Relaxed structures from a DFT study of Ta(NH2)Cp2 adsorbed on N-terminated ε-TaN(10-11)

They can include metastable forms and reference structures, such as a clean host or a free molecule. Learned potentials proposed many of the starting structures, and made any amorphous part.

A slab (C10H12N85Ta85), relaxed in rev-vdW-DF2 with the first 98 atoms held:
192
Lattice="14.9646 0 0 -5.2147 13.088 0 0 0 27.5" pbc="T T F"
N 11.251 1.442 6
N 1.955 3.312 6
N 7.623 5.182 6
N -1.673 7.051 6
N 3.996 8.921 6
N 9.664 10.791 6
N 0.368 12.661 6
Ta 7.607 0.112 6.553
Ta 13.276 1.981 6.553
Ta 3.98 3.851 6.553
Ta 9.648 5.721 6.553
Ta 0.352 7.59 6.553
Ta 6.02 9.46 6.553
Ta -3.276 11.33 6.553
N 3.023 0.073 6.961
Ta 1.599 1.541 6.961
N 8.692 1.943 6.961
Ta 7.267 3.411 6.961
N -0.604 3.812 6.961
Ta -2.029 5.281 6.961
N 5.064 5.682 6.961
Ta 3.64 7.15 6.961
N 10.732 7.552 6.961
Ta 9.308 9.02 6.961
N 1.436 9.422 6.961
Ta 0.012 10.89 6.961
N 7.105 11.291 6.961
Ta 5.68 12.76 6.961
Ta 4.886 1.101 7.369
Ta 10.555 2.971 7.369
Ta 1.259 4.841 7.369
Ta 6.927 6.711 7.369
Ta -2.369 8.58 7.369
Ta 3.3 10.45 7.369
Ta 8.968 12.32 7.369
N -0.182 1.239 7.922
N 5.487 3.109 7.922
N 11.155 4.979 7.922
N 1.859 6.848 7.922
N 7.527 8.718 7.922
N -1.769 10.588 7.922
N 3.9 12.457 7.922
N 6.716 0.673 8.447
N 12.385 2.542 8.447
N 3.089 4.412 8.447
N 8.757 6.282 8.447
N -0.539 8.151 8.447
N 5.129 10.021 8.447
N -4.167 11.891 8.447
Ta 8.741 1.212 9
Ta -0.555 3.081 9
Ta 5.113 4.951 9
Ta 10.782 6.821 9
Ta 1.486 8.69 9
Ta 7.154 10.56 9
Ta -2.142 12.43 9
Ta 12.029 0.772 9.408
N 4.157 1.173 9.408
Ta 2.733 2.641 9.408
N 9.826 3.043 9.408
Ta 8.401 4.511 9.408
N 0.529 4.912 9.408
Ta -0.895 6.381 9.408
N 6.198 6.782 9.408
Ta 4.773 8.251 9.408
N -3.098 8.652 9.408
Ta 10.442 10.12 9.408
N 2.57 10.521 9.408
Ta 1.146 11.99 9.408
N 8.239 12.391 9.408
Ta 0.352 0.332 9.816
Ta 6.02 2.201 9.816
Ta 11.689 4.071 9.816
Ta 2.393 5.941 9.816
Ta 8.061 7.811 9.816
Ta -1.235 9.68 9.816
Ta 4.433 11.55 9.816
N 10.248 0.469 10.369
N 0.952 2.339 10.369
N 6.62 4.209 10.369
N 12.289 6.078 10.369
N 2.993 7.948 10.369
N 8.661 9.818 10.369
N -0.635 11.688 10.369
N 7.85 1.772 10.894
N -1.446 3.642 10.894
N 4.223 5.512 10.894
N 9.891 7.382 10.894
N 0.595 9.251 10.894
N 6.263 11.121 10.894
N -3.033 12.991 10.894
Ta 4.206 0.442 11.447
Ta 9.875 2.312 11.447
Ta 0.579 4.181 11.447
Ta 6.247 6.051 11.447
Ta -3.049 7.921 11.447
Ta 2.619 9.79 11.447
Ta 8.288 11.66 11.447
Ta 3.878 3.734 11.85
Ta 0.26 7.474 11.85
N 7.328 7.9 11.819
Ta 5.903 9.351 11.84
N -1.961 9.747 11.848
N 14.596 0.392 11.864
Ta 13.183 1.865 11.856
N 5.297 2.264 11.857
N 10.952 4.151 11.866
Ta 9.535 5.618 11.861
N 1.674 6.005 11.859
Ta -3.386 11.211 11.86
N 3.711 11.612 11.862
Ta 2.299 13.084 11.856
Ta 1.489 1.422 12.27
Ta 7.162 3.305 12.269
Ta 12.818 5.175 12.271
Ta 3.53 7.049 12.271
Ta 9.203 8.919 12.255
Ta -0.097 10.778 12.265
Ta 5.567 12.656 12.265
N 11.393 1.587 12.797
N 2.096 3.44 12.796
N 7.751 5.32 12.809
N -1.524 7.181 12.781
N 4.129 9.052 12.811
N 9.791 10.919 12.803
N 0.509 12.788 12.793
N 3.301 0.944 13.346
N -0.322 4.695 13.334
N 5.34 6.56 13.332
N 11.028 8.416 13.332
N 1.72 10.302 13.342
N 7.384 12.192 13.326
N 8.979 2.847 13.373
Ta 5.37 1.597 13.928
Ta 11.055 3.501 13.947
Ta 1.76 5.336 13.932
Ta 7.397 7.213 13.867
Ta -1.856 9.074 13.911
Ta 3.803 10.936 13.935
Ta 9.478 12.789 13.946
N 8.417 9.039 14.211
Ta 6.976 10.395 14.244
Ta 8.564 1.028 14.269
N 0.769 1.533 14.328
Ta -0.728 2.897 14.277
N 6.409 3.393 14.29
Ta 4.949 4.769 14.273
N 12.126 5.315 14.345
N 2.807 7.151 14.309
Ta 1.309 8.502 14.276
N -0.821 10.902 14.323
Ta -2.35 12.223 14.275
N 4.852 12.77 14.324
Ta 10.62 6.723 14.452
Ta 11.958 0.744 14.592
Ta 2.661 2.607 14.597
Ta -0.973 6.336 14.585
Ta 4.738 8.173 14.644
Ta 1.075 11.955 14.595
Ta 8.269 4.45 14.678
Ta 10.374 9.957 14.675
N 5.244 10.043 15.145
N 6.806 0.693 15.157
N 12.479 2.571 15.161
N 3.193 4.432 15.161
N 8.741 6.374 15.213
N -0.451 8.169 15.163
N -4.083 11.853 15.165
C 10.231 8.36 16.407
H 4.052 7.823 16.607
Ta 7.273 6.648 16.69
C 11.122 7.194 16.713
H -2.752 7.28 16.662
H 10.774 9.322 16.716
N 7.749 4.471 16.788
H 6.99 3.829 17.038
C 5.007 7.45 17.071
H 4.486 5.271 17.278
C 8.966 8.121 17.268
H 8.543 4.266 17.4
C 5.076 6.118 17.622
C 10.494 6.363 17.657
H 5.998 9.356 17.706
H 8.597 9.008 17.794
C 5.85 8.292 17.872
C 9.25 6.887 18.043
H 10.948 5.457 18.066
C 5.981 6.149 18.71
C 6.444 7.487 18.862
H 8.829 6.605 19.009
H 6.271 5.301 19.326
H 7.163 7.833 19.6

A slab (C10H12N85Ta85), relaxed in rev-vdW-DF2 with the first 98 atoms held:
192
Lattice="14.9646 0 0 -5.2147 13.088 0 0 0 27.5" pbc="T T F"
N 11.251 1.442 6
N 1.955 3.312 6
N 7.623 5.182 6
N -1.673 7.051 6
N 3.996 8.921 6
N 9.664 10.791 6
N 0.368 12.661 6
Ta 7.607 0.112 6.553
Ta 13.276 1.981 6.553
Ta 3.98 3.851 6.553
Ta 9.648 5.721 6.553
Ta 0.352 7.59 6.553
Ta 6.02 9.46 6.553
Ta -3.276 11.33 6.553
N 3.023 0.073 6.961
Ta 1.599 1.541 6.961
N 8.692 1.943 6.961
Ta 7.267 3.411 6.961
N -0.604 3.812 6.961
Ta -2.029 5.281 6.961
N 5.064 5.682 6.961
Ta 3.64 7.15 6.961
N 10.732 7.552 6.961
Ta 9.308 9.02 6.961
N 1.436 9.422 6.961
Ta 0.012 10.89 6.961
N 7.105 11.291 6.961
Ta 5.68 12.76 6.961
Ta 4.886 1.101 7.369
Ta 10.555 2.971 7.369
Ta 1.259 4.841 7.369
Ta 6.927 6.711 7.369
Ta -2.369 8.58 7.369
Ta 3.3 10.45 7.369
Ta 8.968 12.32 7.369
N -0.182 1.239 7.922
N 5.487 3.109 7.922
N 11.155 4.979 7.922
N 1.859 6.848 7.922
N 7.527 8.718 7.922
N -1.769 10.588 7.922
N 3.9 12.457 7.922
N 6.716 0.673 8.447
N 12.385 2.542 8.447
N 3.089 4.412 8.447
N 8.757 6.282 8.447
N -0.539 8.151 8.447
N 5.129 10.021 8.447
N -4.167 11.891 8.447
Ta 8.741 1.212 9
Ta -0.555 3.081 9
Ta 5.113 4.951 9
Ta 10.782 6.821 9
Ta 1.486 8.69 9
Ta 7.154 10.56 9
Ta -2.142 12.43 9
Ta 12.029 0.772 9.408
N 4.157 1.173 9.408
Ta 2.733 2.641 9.408
N 9.826 3.043 9.408
Ta 8.401 4.511 9.408
N 0.529 4.912 9.408
Ta -0.895 6.381 9.408
N 6.198 6.782 9.408
Ta 4.773 8.251 9.408
N -3.098 8.652 9.408
Ta 10.442 10.12 9.408
N 2.57 10.521 9.408
Ta 1.146 11.99 9.408
N 8.239 12.391 9.408
Ta 0.352 0.332 9.816
Ta 6.02 2.201 9.816
Ta 11.689 4.071 9.816
Ta 2.393 5.941 9.816
Ta 8.061 7.811 9.816
Ta -1.235 9.68 9.816
Ta 4.433 11.55 9.816
N 10.248 0.469 10.369
N 0.952 2.339 10.369
N 6.62 4.209 10.369
N 12.289 6.078 10.369
N 2.993 7.948 10.369
N 8.661 9.818 10.369
N -0.635 11.688 10.369
N 7.85 1.772 10.894
N -1.446 3.642 10.894
N 4.223 5.512 10.894
N 9.891 7.382 10.894
N 0.595 9.251 10.894
N 6.263 11.121 10.894
N -3.033 12.991 10.894
Ta 4.206 0.442 11.447
Ta 9.875 2.312 11.447
Ta 0.579 4.181 11.447
Ta 6.247 6.051 11.447
Ta -3.049 7.921 11.447
Ta 2.619 9.79 11.447
Ta 8.288 11.66 11.447
Ta 0.242 7.476 11.83
Ta 5.936 9.345 11.842
N -1.966 9.766 11.82
Ta -3.384 11.222 11.842
N 14.594 0.398 11.859
Ta 13.178 1.865 11.853
N 5.297 2.267 11.854
Ta 3.883 3.739 11.854
N 10.967 4.128 11.854
Ta 9.556 5.602 11.851
N 1.664 6.011 11.851
N 7.345 7.87 11.856
N 3.692 11.61 11.876
Ta 2.282 13.086 11.861
Ta 1.487 1.434 12.267
Ta 7.153 3.306 12.263
Ta 12.825 5.162 12.267
Ta 3.537 7.041 12.266
Ta 9.2 8.908 12.269
Ta -0.101 10.778 12.293
Ta 5.556 12.641 12.273
N 11.392 1.574 12.793
N 2.091 3.449 12.787
N 7.766 5.317 12.794
N -1.541 7.176 12.776
N 4.157 9.07 12.809
N 9.805 10.918 12.804
N 0.482 12.788 12.793
N 8.969 2.84 13.324
N -0.326 4.716 13.342
N 7.39 12.194 13.328
N 3.305 0.963 13.35
N 5.353 6.588 13.354
N 11.017 8.433 13.351
N 1.719 10.262 13.404
Ta -1.91 9.056 13.847
Ta 5.398 1.592 13.916
Ta 11.05 3.472 13.935
Ta 1.739 5.348 13.927
Ta 7.431 7.214 13.932
Ta 9.47 12.822 13.932
Ta 3.783 10.918 13.96
Ta 10.602 6.614 14.248
Ta 7.034 10.384 14.238
Ta 8.565 1.056 14.254
N 0.766 1.567 14.331
Ta -0.739 2.917 14.274
N 6.432 3.435 14.318
Ta 4.924 4.778 14.275
N 12.123 5.281 14.341
N 2.835 7.104 14.315
N 8.507 9.005 14.327
N 4.829 12.775 14.321
Ta 1.356 8.466 14.404
N -0.817 10.868 14.357
Ta -2.309 12.301 14.363
Ta 11.943 0.75 14.598
Ta 2.649 2.625 14.588
Ta 8.333 4.475 14.59
Ta -0.993 6.401 14.589
Ta 4.679 8.217 14.622
Ta 10.387 10.086 14.604
Ta 1.108 11.892 14.675
N 6.826 0.7 15.143
N 5.324 10.095 15.089
N 12.475 2.563 15.167
N 3.164 4.444 15.16
N 8.858 6.302 15.156
N -4.116 11.93 15.179
N -0.578 8.255 15.282
C 2.932 9.421 16.087
C 2.693 10.916 16.147
Ta -1.242 10.066 16.409
H 3.912 9.058 16.516
N -1.596 12.286 16.499
C 1.743 8.735 16.592
H 3.458 11.521 16.649
H 10.534 9.018 16.683
H -0.79 12.888 16.667
C 1.279 11.068 16.767
H 1.87 7.736 17.022
H -2.511 7.214 17.118
H -2.337 12.595 17.132
C -3.458 9.237 17.165
C 0.816 9.714 17.241
C -2.52 8.225 17.518
H 1.204 11.883 17.499
C -3.124 10.401 17.91
H -3.686 11.329 17.872
H 0.793 9.628 18.34
C -1.62 8.756 18.464
C -1.971 10.117 18.698
H -0.792 8.215 18.912
H -1.468 10.804 19.373

A slab (C10H12N85Ta85), relaxed in rev-vdW-DF2 with the first 98 atoms held:
192
Lattice="14.9646 0 0 -5.2147 13.088 0 0 0 27.5" pbc="T T F"
N 11.251 1.442 6
N 1.955 3.312 6
N 7.623 5.182 6
N -1.673 7.051 6
N 3.996 8.921 6
N 9.664 10.791 6
N 0.368 12.661 6
Ta 7.607 0.112 6.553
Ta 13.276 1.981 6.553
Ta 3.98 3.851 6.553
Ta 9.648 5.721 6.553
Ta 0.352 7.59 6.553
Ta 6.02 9.46 6.553
Ta -3.276 11.33 6.553
N 3.023 0.073 6.961
Ta 1.599 1.541 6.961
N 8.692 1.943 6.961
Ta 7.267 3.411 6.961
N -0.604 3.812 6.961
Ta -2.029 5.281 6.961
N 5.064 5.682 6.961
Ta 3.64 7.15 6.961
N 10.732 7.552 6.961
Ta 9.308 9.02 6.961
N 1.436 9.422 6.961
Ta 0.012 10.89 6.961
N 7.105 11.291 6.961
Ta 5.68 12.76 6.961
Ta 4.886 1.101 7.369
Ta 10.555 2.971 7.369
Ta 1.259 4.841 7.369
Ta 6.927 6.711 7.369
Ta -2.369 8.58 7.369
Ta 3.3 10.45 7.369
Ta 8.968 12.32 7.369
N -0.182 1.239 7.922
N 5.487 3.109 7.922
N 11.155 4.979 7.922
N 1.859 6.848 7.922
N 7.527 8.718 7.922
N -1.769 10.588 7.922
N 3.9 12.457 7.922
N 6.716 0.673 8.447
N 12.385 2.542 8.447
N 3.089 4.412 8.447
N 8.757 6.282 8.447
N -0.539 8.151 8.447
N 5.129 10.021 8.447
N -4.167 11.891 8.447
Ta 8.741 1.212 9
Ta -0.555 3.081 9
Ta 5.113 4.951 9
Ta 10.782 6.821 9
Ta 1.486 8.69 9
Ta 7.154 10.56 9
Ta -2.142 12.43 9
Ta 12.029 0.772 9.408
N 4.157 1.173 9.408
Ta 2.733 2.641 9.408
N 9.826 3.043 9.408
Ta 8.401 4.511 9.408
N 0.529 4.912 9.408
Ta -0.895 6.381 9.408
N 6.198 6.782 9.408
Ta 4.773 8.251 9.408
N -3.098 8.652 9.408
Ta 10.442 10.12 9.408
N 2.57 10.521 9.408
Ta 1.146 11.99 9.408
N 8.239 12.391 9.408
Ta 0.352 0.332 9.816
Ta 6.02 2.201 9.816
Ta 11.689 4.071 9.816
Ta 2.393 5.941 9.816
Ta 8.061 7.811 9.816
Ta -1.235 9.68 9.816
Ta 4.433 11.55 9.816
N 10.248 0.469 10.369
N 0.952 2.339 10.369
N 6.62 4.209 10.369
N 12.289 6.078 10.369
N 2.993 7.948 10.369
N 8.661 9.818 10.369
N -0.635 11.688 10.369
N 7.85 1.772 10.894
N -1.446 3.642 10.894
N 4.223 5.512 10.894
N 9.891 7.382 10.894
N 0.595 9.251 10.894
N 6.263 11.121 10.894
N -3.033 12.991 10.894
Ta 4.206 0.442 11.447
Ta 9.875 2.312 11.447
Ta 0.579 4.181 11.447
Ta 6.247 6.051 11.447
Ta -3.049 7.921 11.447
Ta 2.619 9.79 11.447
Ta 8.288 11.66 11.447
N 14.594 0.401 11.849
Ta 9.554 5.602 11.85
Ta 5.927 9.347 11.847
N -1.968 9.76 11.846
Ta -3.393 11.221 11.847
N 3.707 11.618 11.841
Ta 13.18 1.866 11.851
N 5.298 2.258 11.86
Ta 3.886 3.732 11.851
N 10.968 4.127 11.853
N 1.662 6.015 11.86
Ta 0.246 7.485 11.861
N 7.342 7.878 11.863
Ta 2.29 13.086 11.853
Ta 1.488 1.435 12.267
Ta 7.153 3.298 12.265
Ta 12.826 5.164 12.269
Ta 3.528 7.044 12.271
Ta 9.197 8.923 12.278
Ta -0.086 10.776 12.272
Ta 5.575 12.651 12.261
N 11.394 1.575 12.792
N 2.096 3.454 12.793
N 7.761 5.313 12.795
N -1.554 7.186 12.79
N 4.145 9.055 12.782
N 9.789 10.929 12.803
N 0.505 12.777 12.801
N 3.299 0.944 13.346
N 8.97 2.833 13.334
N -0.319 4.714 13.344
N 5.346 6.561 13.334
N 7.393 12.185 13.338
N 11.001 8.431 13.377
N 1.754 10.299 13.364
Ta 5.391 1.582 13.942
Ta 11.051 3.468 13.937
Ta 1.747 5.373 13.945
Ta 7.413 7.229 13.933
Ta -1.943 9.074 13.879
Ta 3.835 10.954 13.896
Ta 9.49 12.815 13.918
Ta 10.587 6.582 14.229
Ta 8.558 1.028 14.262
N 0.774 1.566 14.324
Ta -0.734 2.911 14.271
N 6.437 3.418 14.324
Ta 4.931 4.763 14.269
N 12.125 5.276 14.335
N 2.807 7.202 14.33
Ta 1.267 8.518 14.301
N 8.438 9.042 14.289
Ta 6.971 10.391 14.262
N -0.804 10.839 14.278
N 4.857 12.775 14.321
Ta -2.269 12.287 14.387
Ta 11.953 0.744 14.595
Ta 2.656 2.623 14.589
Ta 8.328 4.476 14.585
Ta -0.968 6.374 14.579
Ta 4.72 8.217 14.583
Ta 10.378 10.084 14.695
Ta 1.107 11.887 14.665
N 8.843 6.307 15.148
N 6.819 0.696 15.156
N 12.48 2.566 15.163
N 3.174 4.455 15.155
N 5.207 10.05 15.16
N -4.105 11.935 15.153
N -0.586 8.236 15.308
H 11.621 7.603 16.338
Ta -0.493 10.114 16.339
H 2.561 9.257 16.452
N -1.682 12.024 16.499
C 11.485 8.615 16.731
H 2.156 11.854 16.734
H 9.269 8.726 16.751
H -1.126 12.822 16.813
C 10.218 9.243 16.922
C 1.676 9.658 16.955
C 1.422 11.097 17.091
H -2.5 11.945 17.113
C -2.492 9.214 17.609
C 0.859 8.98 17.924
C 10.43 10.262 17.938
H 0.802 7.903 18.06
H -1.798 8.523 18.097
C 0.558 11.244 18.248
H 9.665 10.958 18.28
C -3.228 10.213 18.366
H 0.188 12.189 18.636
C 0.223 9.973 18.729
H -2.797 10.856 19.135
H -0.458 9.775 19.553
